Relaxed structures from a DFT study of BuSH adsorbed on hydroxylated monoclinic HfO2(-111), with 2.3 terminal OH and 2.3 bridging OH per nm²

They can include metastable forms and reference structures, such as a clean host or a free molecule. Learned potentials proposed many of the starting structures, and made any amorphous part.

A slab (C4H22Hf36O78S), relaxed in r2SCAN+rVV10 with the first 45 atoms held:
141
Lattice="11.8704 0 0 -4.9449 11.0328 0 0 0 32" pbc="T T F"
H 5.751 0.775 5.004
H 0.148 4.439 5
H 6.411 8.122 5.001
O 6.536 0.742 5.556
O 0.933 4.409 5.553
O 7.196 8.091 5.554
H 7.313 2.317 5.789
H 1.708 5.995 5.787
H -3.897 9.674 5.787
O 7.827 3.063 6.194
O 2.221 6.74 6.193
O -3.384 10.418 6.194
O 10.59 0.437 6.717
O 4.985 4.115 6.717
O -0.62 7.793 6.717
O 4.18 0.523 6.891
O -1.425 4.201 6.891
O 4.84 7.878 6.891
O 1.743 1.992 7.309
Hf 9.5 2.307 7.263
O 8.008 5.67 7.308
Hf 3.895 5.984 7.263
O 2.403 9.348 7.307
Hf -1.71 9.662 7.263
Hf 6.26 0.164 7.485
O 8.253 0.694 7.528
Hf 3.756 2.563 7.468
Hf 0.655 3.841 7.484
O 2.648 4.372 7.528
Hf -1.849 6.241 7.467
Hf 6.92 7.519 7.484
O -2.957 8.05 7.527
Hf 4.416 9.918 7.467
Hf 0.508 0.409 7.787
Hf 6.774 4.087 7.787
Hf 1.168 7.764 7.787
O 5.817 2.115 8.188
O 0.213 5.793 8.187
O 6.478 9.47 8.187
O -0.555 2.245 8.378
O 5.71 5.923 8.378
O 0.104 9.6 8.378
O 8.502 3.201 8.729
O 2.897 6.879 8.728
O -2.708 10.556 8.728
O 3.698 2.77 9.434
O -1.906 6.451 9.44
O 4.363 10.121 9.434
O 6.614 0.147 9.781
O 1.006 3.831 9.792
O 7.281 7.504 9.796
O 0.207 0.298 9.94
O 6.469 3.977 9.938
O 0.866 7.654 9.942
Hf 5.49 1.976 10.294
Hf -0.128 5.665 10.316
Hf 6.158 9.329 10.297
Hf -0.267 2.28 10.543
Hf 5.999 5.958 10.541
Hf 0.394 9.633 10.545
O 4.222 0.415 10.609
O -1.385 4.087 10.616
O 4.884 7.77 10.611
O 9.626 1.678 10.676
O 4.018 5.36 10.675
Hf 2.907 7.174 10.749
O -1.58 9.037 10.69
Hf 8.509 3.49 10.751
Hf -2.698 10.85 10.751
Hf 8.362 0.117 10.982
Hf 2.753 3.797 10.983
Hf -2.83 7.464 11.014
O 1.769 1.799 11.351
O 8.032 5.467 11.358
O 2.433 9.151 11.352
O 7.23 1.944 11.5
O 1.63 5.629 11.516
O -3.968 9.305 11.516
O 4.548 3.007 11.848
O 5.213 10.359 11.848
O -1.062 6.656 11.885
O -0.273 2.547 12.576
O 5.977 6.217 12.571
O 0.394 9.92 12.57
O 8.792 3.498 12.906
O 3.206 7.206 12.915
O -2.411 10.903 12.915
O 2.421 3.663 13.089
O -3.187 7.332 13.113
O 3.092 11.019 13.082
Hf 1.474 1.685 13.506
Hf 7.724 5.349 13.495
Hf 2.129 9.043 13.505
O 5.596 1.402 13.747
Hf 7.588 1.922 13.805
Hf 4.494 3.214 13.811
O -0.003 5.072 13.821
Hf 1.985 5.617 13.781
O 6.254 8.752 13.751
Hf -3.618 9.292 13.798
Hf 5.154 10.568 13.811
Hf -1.13 6.893 13.914
O 0.241 0.102 14.005
Hf -1.271 3.463 14.031
O 6.506 3.771 14.023
Hf 5.005 7.152 14.033
O 0.91 7.461 13.97
Hf -0.601 10.832 14.03
O 9.666 1.57 14.419
O 4.058 5.248 14.404
O -1.553 8.962 14.371
O 9.492 5.29 14.537
O 3.262 1.673 14.578
O 3.92 9.022 14.575
O 0.419 2.704 15.111
O 6.681 6.396 15.097
O 1.07 10.063 15.097
H 0.936 3.434 15.517
H 7.196 7.161 15.475
H 1.589 10.81 15.501
O 7.309 1.305 15.73
O -3.886 8.677 15.727
O 1.766 5.123 15.777
H 2.611 5.06 16.233
H 8.107 1.253 16.264
H -3.091 8.632 16.265
H 0.602 6.405 16.49
H 8.649 3.51 16.719
H -1.064 4.543 16.661
S -0.653 6.897 16.723
H 8.596 5.97 16.804
H 6.456 4.66 17.052
C -1.307 5.327 17.383
C 9.063 5.407 17.615
C 8.425 4.023 17.665
H 6.486 3.072 17.83
C 6.915 4.074 17.852
H -0.765 5.099 18.302
H 8.891 3.423 18.455
H 8.86 5.953 18.542
H 6.656 4.54 18.806

A slab (C4H22Hf36O78S), relaxed in r2SCAN+rVV10 with the first 45 atoms held:
141
Lattice="11.8704 0 0 -4.9449 11.0328 0 0 0 32" pbc="T T F"
H 5.751 0.775 5.004
H 0.148 4.439 5
H 6.411 8.122 5.001
O 6.536 0.742 5.556
O 0.933 4.409 5.553
O 7.196 8.091 5.554
H 7.313 2.317 5.789
H 1.708 5.995 5.787
H -3.897 9.674 5.787
O 7.827 3.063 6.194
O 2.221 6.74 6.193
O -3.384 10.418 6.194
O 10.59 0.437 6.717
O 4.985 4.115 6.717
O -0.62 7.793 6.717
O 4.18 0.523 6.891
O -1.425 4.201 6.891
O 4.84 7.878 6.891
O 1.743 1.992 7.309
Hf 9.5 2.307 7.263
O 8.008 5.67 7.308
Hf 3.895 5.984 7.263
O 2.403 9.348 7.307
Hf -1.71 9.662 7.263
Hf 6.26 0.164 7.485
O 8.253 0.694 7.528
Hf 3.756 2.563 7.468
Hf 0.655 3.841 7.484
O 2.648 4.372 7.528
Hf -1.849 6.241 7.467
Hf 6.92 7.519 7.484
O -2.957 8.05 7.527
Hf 4.416 9.918 7.467
Hf 0.508 0.409 7.787
Hf 6.774 4.087 7.787
Hf 1.168 7.764 7.787
O 5.817 2.115 8.188
O 0.213 5.793 8.187
O 6.478 9.47 8.187
O -0.555 2.245 8.378
O 5.71 5.923 8.378
O 0.104 9.6 8.378
O 8.502 3.201 8.729
O 2.897 6.879 8.728
O -2.708 10.556 8.728
O 3.698 2.77 9.434
O -1.906 6.45 9.44
O 4.362 10.121 9.434
O 6.614 0.146 9.783
O 1.005 3.833 9.791
O 7.28 7.504 9.796
O 0.205 0.297 9.94
O 6.469 3.978 9.938
O 0.867 7.654 9.942
Hf 5.49 1.976 10.294
Hf -0.128 5.665 10.316
Hf 6.157 9.329 10.297
Hf -0.268 2.28 10.542
Hf 5.999 5.958 10.543
Hf 0.394 9.632 10.546
O 4.223 0.414 10.61
O -1.385 4.088 10.616
O 4.885 7.77 10.612
O 9.626 1.678 10.676
O 4.018 5.361 10.675
Hf 2.907 7.174 10.75
O -1.581 9.037 10.688
Hf -2.698 10.85 10.749
Hf 8.509 3.49 10.751
Hf 8.362 0.117 10.983
Hf 2.753 3.798 10.981
Hf -2.83 7.464 11.014
O 1.769 1.8 11.345
O 8.03 5.468 11.36
O 2.434 9.15 11.355
O 7.231 1.945 11.499
O 1.63 5.63 11.518
O -3.969 9.304 11.516
O 4.547 3.007 11.846
O 5.212 10.356 11.849
O -1.061 6.66 11.883
O -0.276 2.543 12.574
O 5.974 6.216 12.576
O 0.395 9.916 12.57
O 8.796 3.502 12.91
O 3.205 7.205 12.918
O -2.412 10.904 12.91
O 2.421 3.662 13.085
O -3.188 7.33 13.113
O 3.091 11.019 13.085
Hf 1.474 1.683 13.499
Hf 7.725 5.351 13.5
Hf 2.13 9.042 13.508
O 5.597 1.403 13.742
Hf 7.589 1.925 13.806
Hf 4.493 3.214 13.808
O -0.007 5.069 13.805
Hf 1.982 5.614 13.782
O 6.253 8.749 13.758
Hf -3.62 9.293 13.794
Hf 5.154 10.566 13.811
Hf -1.13 6.896 13.913
O 0.24 0.099 14
Hf -1.269 3.463 14.032
O 6.502 3.773 14.013
Hf 5.004 7.148 14.04
O 0.911 7.457 13.983
Hf -0.601 10.834 14.026
O 9.668 1.569 14.418
O 4.045 5.248 14.414
O -1.557 8.966 14.36
O 3.263 1.672 14.573
O 9.49 5.293 14.551
O 3.919 9.021 14.577
O 0.43 2.691 15.097
O 6.682 6.389 15.107
O 1.071 10.071 15.096
H 0.947 3.423 15.505
H 7.2 7.147 15.488
H 1.586 10.816 15.504
O 7.309 1.341 15.737
O -3.878 8.686 15.73
O 1.728 5.075 15.771
H 8.108 1.285 16.269
H 2.558 5.033 16.256
H -3.074 8.67 16.257
H -1.023 4.105 16.564
H 0.402 6.089 16.55
S -0.645 6.969 16.695
H 9.091 5.936 16.909
H 10.218 1.676 17.084
H 8.516 3.543 17.26
C -1.407 4.404 17.547
C -1.86 5.849 17.49
C 9.823 2.011 18.048
C 9.348 3.457 17.97
H -0.546 4.306 18.218
H 9.012 1.342 18.345
H -2.044 6.234 18.494
H 10.625 1.9 18.781
H 8.952 3.774 18.94

A slab (C4H22Hf36O78S), relaxed in r2SCAN+rVV10 with the first 45 atoms held:
141
Lattice="11.8704 0 0 -4.9449 11.0328 0 0 0 32" pbc="T T F"
H 5.751 0.775 5.004
H 0.148 4.439 5
H 6.411 8.122 5.001
O 6.536 0.742 5.556
O 0.933 4.409 5.553
O 7.196 8.091 5.554
H 7.313 2.317 5.789
H 1.708 5.995 5.787
H -3.897 9.674 5.787
O 7.827 3.063 6.194
O 2.221 6.74 6.193
O -3.384 10.418 6.194
O 10.59 0.437 6.717
O 4.985 4.115 6.717
O -0.62 7.793 6.717
O 4.18 0.523 6.891
O -1.425 4.201 6.891
O 4.84 7.878 6.891
O 1.743 1.992 7.309
Hf 9.5 2.307 7.263
O 8.008 5.67 7.308
Hf 3.895 5.984 7.263
O 2.403 9.348 7.307
Hf -1.71 9.662 7.263
Hf 6.26 0.164 7.485
O 8.253 0.694 7.528
Hf 3.756 2.563 7.468
Hf 0.655 3.841 7.484
O 2.648 4.372 7.528
Hf -1.849 6.241 7.467
Hf 6.92 7.519 7.484
O -2.957 8.05 7.527
Hf 4.416 9.918 7.467
Hf 0.508 0.409 7.787
Hf 6.774 4.087 7.787
Hf 1.168 7.764 7.787
O 5.817 2.115 8.188
O 0.213 5.793 8.187
O 6.478 9.47 8.187
O -0.555 2.245 8.378
O 5.71 5.923 8.378
O 0.104 9.6 8.378
O 8.502 3.201 8.729
O 2.897 6.879 8.728
O -2.708 10.556 8.728
O 3.699 2.774 9.442
O -1.902 6.443 9.434
O 4.358 10.124 9.433
O 6.61 0.154 9.792
O 1.016 3.826 9.798
O 7.273 7.503 9.781
O 0.205 0.301 9.938
O 6.471 3.976 9.942
O 0.866 7.652 9.941
Hf 5.476 1.989 10.319
Hf -0.106 5.651 10.298
Hf 6.149 9.332 10.293
Hf -0.264 2.28 10.545
Hf 5.998 5.954 10.541
Hf 0.393 9.635 10.542
O 4.22 0.411 10.616
O -1.379 4.092 10.612
O 4.882 7.77 10.612
O 9.624 1.682 10.675
Hf 8.514 3.495 10.748
O 4.023 5.359 10.686
O -1.584 9.035 10.674
Hf 2.906 7.171 10.751
Hf -2.701 10.848 10.751
Hf 8.358 0.119 10.982
Hf 2.776 3.786 11.019
Hf -2.847 7.473 10.979
O 8.04 5.473 11.348
O 2.429 9.153 11.35
O 1.767 1.792 11.364
O 7.236 1.953 11.518
O 1.637 5.624 11.518
O -3.98 9.301 11.499
O -1.054 6.681 11.847
O 5.207 10.363 11.846
O 4.546 2.986 11.888
O -0.289 2.537 12.576
O 5.998 6.233 12.565
O 0.385 9.898 12.573
O 8.811 3.53 12.914
O 3.192 7.222 12.916
O -2.417 10.856 12.906
O 2.422 3.652 13.124
O -3.176 7.341 13.079
O 3.08 11.017 13.085
Hf 1.463 1.672 13.509
Hf 7.739 5.365 13.494
Hf 2.129 9.04 13.505
O 6.254 8.759 13.738
O 5.601 1.394 13.804
Hf 7.587 1.938 13.781
O -0.013 5.074 13.75
Hf 1.984 5.613 13.807
Hf -1.113 6.89 13.81
Hf -3.623 9.282 13.796
Hf 5.151 10.573 13.808
Hf 4.479 3.22 13.922
O 0.236 0.094 14.01
Hf -1.258 3.471 14.038
O 6.52 3.785 13.988
Hf 5.004 7.16 14.017
O 0.898 7.456 14.002
Hf -0.61 10.817 14.031
O 9.649 1.573 14.411
O 4.057 5.284 14.377
O -1.551 8.923 14.414
O 3.234 1.598 14.556
O -2.348 5.344 14.576
O 3.921 9.03 14.575
O 0.411 2.711 15.102
O 6.691 6.408 15.08
O 1.072 10.054 15.106
H 0.931 3.458 15.5
H 7.207 7.169 15.465
H 1.595 10.786 15.508
O 1.706 5.018 15.734
O 7.959 8.68 15.729
O 7.331 1.377 15.761
H 8.146 1.334 16.27
H 2.487 4.955 16.291
H -3.114 8.637 16.263
H 5.814 2.112 16.477
S 4.78 2.984 16.719
H 6.597 4.557 16.665
H 4.527 5.88 16.745
H 4.812 8.312 17.228
C 5.825 4.321 17.397
C 4.985 5.553 17.685
H 6.738 6.796 17.689
H 6.287 3.939 18.309
C 5.815 6.694 18.267
C 5.062 8.016 18.252
H 4.164 5.304 18.367
H 5.657 8.82 18.687
H 4.124 7.947 18.809
H 6.114 6.441 19.29

A slab (C4H22Hf36O78S), relaxed in r2SCAN+rVV10 with the first 45 atoms held:
141
Lattice="11.8704 0 0 -4.9449 11.0328 0 0 0 32" pbc="T T F"
H 5.751 0.775 5.004
H 0.148 4.439 5
H 6.411 8.122 5.001
O 6.536 0.742 5.556
O 0.933 4.409 5.553
O 7.196 8.091 5.554
H 7.313 2.317 5.789
H 1.708 5.995 5.787
H -3.897 9.674 5.787
O 7.827 3.063 6.194
O 2.221 6.74 6.193
O -3.384 10.418 6.194
O 10.59 0.437 6.717
O 4.985 4.115 6.717
O -0.62 7.793 6.717
O 4.18 0.523 6.891
O -1.425 4.201 6.891
O 4.84 7.878 6.891
O 1.743 1.992 7.309
Hf 9.5 2.307 7.263
O 8.008 5.67 7.308
Hf 3.895 5.984 7.263
O 2.403 9.348 7.307
Hf -1.71 9.662 7.263
Hf 6.26 0.164 7.485
O 8.253 0.694 7.528
Hf 3.756 2.563 7.468
Hf 0.655 3.841 7.484
O 2.648 4.372 7.528
Hf -1.849 6.241 7.467
Hf 6.92 7.519 7.484
O -2.957 8.05 7.527
Hf 4.416 9.918 7.467
Hf 0.508 0.409 7.787
Hf 6.774 4.087 7.787
Hf 1.168 7.764 7.787
O 5.817 2.115 8.188
O 0.213 5.793 8.187
O 6.478 9.47 8.187
O -0.555 2.245 8.378
O 5.71 5.923 8.378
O 0.104 9.6 8.378
O 8.502 3.201 8.729
O 2.897 6.879 8.728
O -2.708 10.556 8.728
O 3.7 2.767 9.436
O -1.907 6.438 9.433
O 4.357 10.12 9.433
O 6.614 0.149 9.788
O 1.007 3.827 9.793
O 7.271 7.501 9.785
O 0.204 0.303 9.942
O 6.47 3.975 9.938
O 0.865 7.652 9.937
Hf 5.492 1.978 10.296
Hf -0.112 5.651 10.294
Hf 6.151 9.333 10.294
Hf 5.995 5.952 10.542
Hf 0.393 9.63 10.545
O 4.228 0.413 10.62
Hf -0.271 2.28 10.578
O -1.38 4.09 10.621
O 4.883 7.767 10.619
O 9.625 1.68 10.684
O 4.017 5.358 10.673
O -1.584 9.036 10.67
Hf -2.7 10.852 10.748
Hf 8.518 3.493 10.755
Hf 2.904 7.17 10.752
Hf 8.361 0.115 10.984
Hf 2.754 3.796 10.988
Hf -2.849 7.477 10.975
O 1.776 1.797 11.35
O 8.034 5.468 11.352
O 2.429 9.144 11.354
O 7.241 1.955 11.509
O 1.626 5.628 11.516
O -3.975 9.31 11.495
O 4.555 3.008 11.847
O -1.05 6.683 11.841
O 5.208 10.358 11.842
O -0.282 2.535 12.61
O 5.977 6.203 12.573
O 0.377 9.877 12.577
O 8.817 3.531 12.95
O 3.193 7.195 12.924
O -2.403 10.868 12.914
O 2.433 3.662 13.086
O -3.186 7.35 13.06
O 3.075 11.001 13.077
Hf 1.466 1.672 13.497
Hf 7.731 5.361 13.494
Hf 2.13 9.033 13.511
O 5.603 1.388 13.736
O 6.256 8.735 13.736
Hf 7.601 1.919 13.794
Hf 4.498 3.203 13.809
O -0.017 5.069 13.799
Hf 1.982 5.598 13.815
Hf -1.112 6.905 13.797
Hf -3.623 9.279 13.795
Hf 5.153 10.561 13.805
O 0.244 0.08 14.001
O 6.51 3.769 14.015
Hf 5.001 7.144 14.031
O 0.905 7.446 14.013
Hf -0.598 10.823 14.033
Hf -1.275 3.482 14.137
O 9.663 1.532 14.381
O 4.054 5.245 14.418
O -1.551 8.923 14.415
O -2.364 5.401 14.547
O 3.275 1.654 14.562
O 3.922 9.013 14.575
O 0.51 2.681 15.082
O 6.682 6.391 15.096
O 1.078 10.067 15.099
H 1.034 3.421 15.478
H 7.202 7.151 15.476
H 1.597 10.819 15.493
O 7.319 1.324 15.727
O 7.965 8.667 15.727
O 1.717 5.013 15.769
H 8.128 1.261 16.242
H 2.537 4.976 16.271
H -3.101 8.643 16.252
H 7.524 4.067 16.419
H 5.148 4.707 16.722
S -1.485 3.56 16.945
H -0.373 4.324 16.998
H 9.273 5.692 16.977
C 7.782 4.213 17.472
C 9.185 4.785 17.576
H 6.87 6.141 17.745
C 5.325 4.647 17.8
H 7.741 3.221 17.935
H 5.174 3.613 18.119
C 6.739 5.12 18.115
H 4.576 5.266 18.3
H 9.455 4.996 18.612
H 6.898 5.149 19.198

A slab (C4H22Hf36O78S), relaxed in r2SCAN+rVV10 with the first 45 atoms held:
141
Lattice="11.8704 0 0 -4.9449 11.0328 0 0 0 32" pbc="T T F"
H 5.751 0.775 5.004
H 0.148 4.439 5
H 6.411 8.122 5.001
O 6.536 0.742 5.556
O 0.933 4.409 5.553
O 7.196 8.091 5.554
H 7.313 2.317 5.789
H 1.708 5.995 5.787
H -3.897 9.674 5.787
O 7.827 3.063 6.194
O 2.221 6.74 6.193
O -3.384 10.418 6.194
O 10.59 0.437 6.717
O 4.985 4.115 6.717
O -0.62 7.793 6.717
O 4.18 0.523 6.891
O -1.425 4.201 6.891
O 4.84 7.878 6.891
O 1.743 1.992 7.309
Hf 9.5 2.307 7.263
O 8.008 5.67 7.308
Hf 3.895 5.984 7.263
O 2.403 9.348 7.307
Hf -1.71 9.662 7.263
Hf 6.26 0.164 7.485
O 8.253 0.694 7.528
Hf 3.756 2.563 7.468
Hf 0.655 3.841 7.484
O 2.648 4.372 7.528
Hf -1.849 6.241 7.467
Hf 6.92 7.519 7.484
O -2.957 8.05 7.527
Hf 4.416 9.918 7.467
Hf 0.508 0.409 7.787
Hf 6.774 4.087 7.787
Hf 1.168 7.764 7.787
O 5.817 2.115 8.188
O 0.213 5.793 8.187
O 6.478 9.47 8.187
O -0.555 2.245 8.378
O 5.71 5.923 8.378
O 0.104 9.6 8.378
O 8.502 3.201 8.729
O 2.897 6.879 8.728
O -2.708 10.556 8.728
O 3.7 2.771 9.438
O -1.906 6.446 9.434
O 4.358 10.121 9.434
O 6.613 0.151 9.787
O 1.01 3.826 9.79
O 7.274 7.499 9.785
O 0.205 0.3 9.938
O 6.471 3.976 9.941
O 0.866 7.655 9.939
Hf 5.487 1.98 10.302
Hf -0.114 5.655 10.296
Hf 6.152 9.331 10.295
Hf -0.268 2.278 10.544
Hf 5.999 5.953 10.548
Hf 0.392 9.634 10.547
O 4.223 0.414 10.616
O -1.382 4.091 10.613
O 4.886 7.767 10.619
O 9.624 1.682 10.676
O 4.023 5.358 10.681
Hf 2.907 7.172 10.749
O -1.582 9.036 10.681
Hf 8.511 3.495 10.753
Hf -2.7 10.847 10.752
Hf 8.36 0.119 10.985
Hf 2.759 3.795 10.995
Hf -2.85 7.474 10.987
O 1.769 1.793 11.357
O 8.037 5.471 11.357
O 2.432 9.149 11.351
O 7.234 1.95 11.513
O 1.633 5.63 11.504
O -3.974 9.303 11.495
O -1.056 6.682 11.846
O 5.21 10.362 11.845
O 4.551 2.999 11.865
O -0.284 2.538 12.574
O 5.99 6.212 12.579
O 0.394 9.915 12.578
O 8.806 3.523 12.922
O 3.2 7.207 12.919
O -2.409 10.87 12.921
O 2.423 3.664 13.091
O -3.183 7.333 13.087
O 3.087 11.014 13.085
Hf 1.464 1.677 13.502
Hf 7.739 5.358 13.513
Hf 2.138 9.034 13.502
O -0.007 5.068 13.739
O 6.258 8.746 13.734
O 5.598 1.393 13.79
Hf 7.593 1.926 13.803
Hf 4.489 3.214 13.838
Hf 1.987 5.61 13.803
Hf -1.112 6.885 13.808
Hf -3.615 9.278 13.819
Hf 5.159 10.565 13.807
O 0.24 0.096 13.999
Hf -1.258 3.469 14.038
O 6.514 3.772 14.003
Hf 5.01 7.148 14.035
O 0.903 7.455 13.998
Hf -0.607 10.82 14.043
O 9.664 1.568 14.409
O 4.057 5.258 14.401
O -1.526 8.914 14.372
O 3.246 1.653 14.544
O -2.341 5.336 14.575
O 3.927 9.018 14.573
O 0.421 2.714 15.102
O 6.688 6.395 15.106
O 1.099 10.05 15.103
H 0.932 3.464 15.501
H 7.206 7.133 15.519
H 1.626 10.8 15.486
O 7.331 1.332 15.747
O 1.691 5.048 15.737
O -3.887 8.737 15.74
H 8.148 1.281 16.25
H 5.456 3.042 16.292
H 2.469 5.051 16.3
H -3.134 8.801 16.345
H 3.694 3.329 16.54
H 4.932 0.623 16.676
H -0.114 9.092 16.839
C 4.673 3.273 17.027
H 3.237 0.885 17.11
H 4.91 4.258 17.432
C 4.253 0.832 17.512
S -1.047 9.103 17.812
C 4.657 2.183 18.093
H 5.652 2.103 18.541
C -0.592 10.725 18.51
H 3.967 2.459 18.898
H 0.416 10.653 18.923
H -1.28 10.874 19.345
